Relaxed structures: Ge/Si0.46875Ge0.53125 on Si0.75Ge0.25(001)

Each layer is strained to the substrate's lattice, and an alloy is one quasirandom cell.

A superlattice of the two layers (Ge76Si20), relaxed in r2SCAN:
96
Lattice="7.7584 0 0 0 7.7584 0 0 0 34.0598" pbc="T T T"
Ge 0.002 0.003 0.747
Ge 3.879 0.002 0.706
Ge 3.891 3.876 0.706
Ge 7.748 3.874 0.747
Ge 1.95 0.005 2.171
Ge 1.949 3.873 2.159
Ge 5.81 3.88 2.181
Ge 5.81 7.757 2.17
Ge 1.946 1.942 3.613
Ge 5.813 1.937 3.613
Ge 1.945 5.816 3.602
Ge 5.813 5.821 3.615
Ge 0 1.94 5.048
Ge 0.003 5.819 5.045
Ge 3.879 1.94 5.06
Ge 3.877 5.819 5.056
Ge 0.002 -0.001 6.491
Ge 0 3.88 6.491
Ge 3.879 3.88 6.498
Ge 3.878 7.758 6.498
Ge 1.938 0 7.936
Ge 5.82 -0.001 7.935
Ge 1.938 3.879 7.936
Ge 5.82 3.88 7.935
Ge 1.939 1.939 9.377
Ge 5.819 1.94 9.378
Ge 1.939 5.819 9.378
Ge 5.819 5.818 9.378
Ge 0.001 1.94 10.819
Ge 3.878 1.94 10.82
Ge 0 5.819 10.818
Ge 3.879 5.819 10.819
Ge 3.881 0 12.262
Ge 7.757 0 12.259
Ge 0.004 3.88 12.259
Ge 3.875 3.88 12.262
Ge 5.821 0.001 13.706
Ge 1.937 3.882 13.711
Ge 5.821 3.879 13.695
Ge 1.937 7.756 13.699
Ge 1.936 1.934 15.143
Ge 5.822 1.946 15.141
Ge 5.822 5.813 15.14
Ge 1.936 5.826 15.153
Ge -0.001 1.941 16.589
Ge 3.879 1.941 16.575
Ge 3.886 5.82 16.582
Ge 7.751 5.82 16.595
Ge 3.909 0.003 18.021
Ge 7.726 0.003 18.038
Ge 0.019 3.878 18.038
Ge 3.859 3.878 18.02
Si 5.81 0.024 19.449
Si 1.947 3.882 19.425
Ge 1.945 7.755 19.434
Ge 5.81 3.857 19.459
Si 5.794 1.91 20.835
Ge 1.964 1.972 20.832
Ge 1.965 5.785 20.848
Ge 5.794 5.853 20.849
Si 3.903 1.939 22.22
Ge 7.732 1.939 22.232
Ge 0 5.819 22.276
Si 3.88 5.819 22.26
Si 0.025 0.014 23.636
Si 3.855 0.012 23.577
Si 3.911 3.866 23.576
Si 7.727 3.865 23.635
Si 1.956 0.031 24.965
Ge 5.804 0.026 24.97
Ge 1.955 3.848 24.964
Si 5.803 3.851 24.97
Si 1.969 1.912 26.359
Si 5.789 1.967 26.359
Ge 5.788 5.787 26.36
Ge 1.97 5.85 26.361
Ge 0 1.94 27.719
Si 3.879 1.94 27.717
Si 3.883 5.819 27.768
Ge 7.754 5.819 27.774
Ge 3.916 0.014 29.128
Ge 3.85 3.866 29.128
Ge 7.72 0.016 29.193
Ge 0.029 3.864 29.193
Ge 1.958 0.006 30.558
Si 5.796 0.032 30.59
Ge 5.798 3.846 30.58
Si 1.96 3.87 30.569
Si 5.783 1.917 31.979
Ge 1.976 1.963 31.982
Ge 1.976 5.793 31.968
Ge 5.783 5.844 31.968
Si 3.905 1.938 33.375
Ge 7.731 1.938 33.358
Ge 0 5.818 33.374
Si 3.881 5.818 33.389
